Relaxed surfaces of CaB2C4 (Amm2)

Miller indices refer to the conventional cell with roughly a = 4.4 Å, b = 7.9 Å, c = 4.6 Å. A slab's termination, or an adsorbate's site, needn't be the most stable one. Unless it was free, the lattice is the bulk crystal's, which may come from another functional.

A (100) slab (16 B, 32 C and 8 Ca atoms), relaxed in r2SCAN:
56
Lattice="4.5701 0 0 0.0214 7.9033 0 0 0 32.5844" pbc="T T F"
Ca 4.501 0.067 7.732
B 3.833 3.942 9.643
C 3.085 0.046 9.747
C 0.708 1.311 9.727
B 1.535 2.625 9.65
C 3.084 2.581 9.707
C 0.805 3.999 9.656
C 1.539 5.254 9.651
C 2.989 5.253 9.675
C 0.809 6.525 9.706
B 3.815 6.547 9.737
B 1.563 7.887 9.738
C 3.805 1.331 9.754
Ca 4.54 0.06 11.916
Ca 2.261 4.011 11.867
C 3.096 0.042 14.11
C 0.713 1.301 14.106
C 3.82 1.312 14.104
B 1.539 2.607 14.089
C 3.092 2.577 14.092
B 3.846 3.935 14.082
C 0.822 3.993 14.082
C 1.546 5.262 14.086
C 3.008 5.251 14.086
C 0.818 6.528 14.104
B 3.835 6.557 14.104
B 1.573 7.886 14.11
Ca 4.537 0.067 16.304
Ca 2.262 4.019 16.281
C 3.096 0.041 18.503
C 0.712 1.3 18.499
C 3.821 1.311 18.498
B 1.539 2.606 18.481
C 3.092 2.577 18.481
B 3.847 3.935 18.475
C 0.821 3.993 18.474
C 1.546 5.264 18.48
C 3.008 5.252 18.479
C 0.818 6.529 18.493
B 3.835 6.559 18.495
B 1.572 7.886 18.502
Ca 4.535 0.06 20.718
Ca 2.266 4.012 20.669
B 1.52 2.595 22.847
B 3.838 3.936 22.847
C 0.81 3.997 22.838
C 1.531 5.283 22.83
C 3.08 0.047 22.929
C 0.694 1.302 22.909
C 3.813 1.303 22.934
C 3.083 2.573 22.879
C 3.004 5.262 22.857
C 0.81 6.532 22.877
B 3.831 6.577 22.934
B 1.558 7.894 22.942
Ca 2.227 4.019 24.852

A (100) slab (8 B, 16 C and 4 Ca atoms), relaxed in r2SCAN with the first 14 atoms held:
28
Lattice="4.5594 0 0 2.2797 3.9609 0 0 0 30.3888" pbc="T T F"
C 1.584 0 11.901
C 3.044 0 11.901
B 0.784 1.332 11.901
C 3.783 1.261 11.901
B 3.064 2.629 11.901
C 6.063 2.699 11.901
Ca 4.484 0 14.097
C 1.584 0 16.292
C 3.044 0 16.292
B 0.784 1.332 16.292
C 3.783 1.261 16.292
B 3.064 2.629 16.292
C 6.063 2.699 16.292
Ca 4.484 0 18.488
C 1.574 0 7.514
C 3.031 0 7.471
C 3.759 1.261 7.481
B 5.322 1.328 7.46
B 3.042 2.633 7.46
C 6.039 2.7 7.481
Ca 4.485 0 9.68
C 1.569 0 20.71
C 3.029 0 20.694
B 0.77 1.331 20.711
C 3.769 1.26 20.705
B 3.05 2.63 20.711
C 6.049 2.701 20.705
Ca 4.41 0 22.875
